Relaxed crystal structures

Ca2FeNbO6 (R3), relaxed in r2SCAN+U:
{"group": "R3", "cell": {"a": 5.391, "c": 15.048}, "sites": [["Nb", "3a", 0, 0, 0.154], ["Fe", "3a", 0, 0, 0.8544], ["Ca", "3a", 0, 0, 0.3652], ["Ca", "3a", 0, 0, 0.64], ["O", "9b", 0.3112, 0.0423, 0.2445], ["O", "9b", 0.6745, 0.9472, 0.7598]]}

Mn2FeNbO6 (R3), relaxed in r2SCAN+U:
{"group": "R3", "cell": {"a": 5.227, "c": 14.311}, "sites": [["Nb", "3a", 0, 0, 0.152], ["Fe", "3a", 0, 0, 0.8606], ["Mn", "3a", 0, 0, 0.3622], ["Mn", "3a", 0, 0, 0.6434], ["O", "9b", 0.3073, 0.0177, 0.2502], ["O", "9b", 0.68, 0.9741, 0.759]]}

Ca2FeNbO6 (R3), relaxed in PBE+U:
{"group": "R3", "cell": {"a": 5.437, "c": 15.174}, "sites": [["Nb", "3a", 0, 0, 0.154], ["Fe", "3a", 0, 0, 0.8565], ["Ca", "3a", 0, 0, 0.3656], ["Ca", "3a", 0, 0, 0.6407], ["O", "9b", 0.3102, 0.0404, 0.245], ["O", "9b", 0.6722, 0.9468, 0.7602]]}

Ca2FeNbO6 (R3), relaxed in PBE+U:
{"group": "R3", "cell": {"a": 5.54, "c": 13.857}, "sites": [["Nb", "3a", 0, 0, 0], ["Fe", "3a", 0, 0, 0.5034], ["Ca", "3a", 0, 0, 0.2684], ["Ca", "3a", 0, 0, 0.7697], ["O", "9b", 0.0856, 0.3355, 0.0704], ["O", "9b", 0.6535, 0.9113, 0.5719]]}

NaFe2NbO6 (R3), relaxed in r2SCAN+U:
{"group": "R3", "cell": {"a": 5.216, "c": 14.055}, "sites": [["Nb", "3a", 0, 0, 0.154], ["Fe", "3a", 0, 0, 0.8619], ["Na", "3a", 0, 0, 0.3753], ["Fe", "3a", 0, 0, 0.648], ["O", "9b", 0.3138, 0.988, 0.2485], ["O", "9b", 0.6835, 0.9324, 0.7556]]}

Li2Fe2NbO6 (P1), relaxed in r2SCAN+U:
{"group": "P1", "cell": {"a": 5.099, "b": 5.106, "c": 5.647, "alpha": 91.1, "beta": 114.97, "gamma": 119.89}, "sites": [["Li", "1a", 0, 0, 0], ["Li", "1a", 0.3204, 0.166, 0.4806], ["Fe", "1a", 0.2593, 0.6315, 0.8963], ["Fe", "1a", 0.6568, 0.8294, 0.4977], ["Nb", "1a", 0.6909, 0.349, 0.0422], ["O", "1a", 0.1405, 0.4188, 0.2077], ["O", "1a", 0.1934, 0.2438, 0.7597], ["O", "1a", 0.4701, 0.0555, 0.2071], ["O", "1a", 0.5136, 0.9387, 0.7522], ["O", "1a", 0.7884, 0.7328, 0.2204], ["O", "1a", 0.81, 0.5648, 0.7568]]}

FeNb2O6 (P1), relaxed in r2SCAN+U:
{"group": "P1", "cell": {"a": 5.242, "b": 5.266, "c": 5.559, "alpha": 118.18, "beta": 90.36, "gamma": 119.42}, "sites": [["Fe", "1a", 0, 0, 0], ["Nb", "1a", 0.2833, 0.5564, 0.8604], ["Nb", "1a", 0.79, 0.562, 0.3549], ["O", "1a", 0.0532, 0.7264, 0.1622], ["O", "1a", 0.1315, 0.7093, 0.6835], ["O", "1a", 0.4298, 0.4739, 0.1567], ["O", "1a", 0.5568, 0.5181, 0.6613], ["O", "1a", 0.6921, 0.1014, 0.1549], ["O", "1a", 0.9578, 0.0931, 0.6615]]}
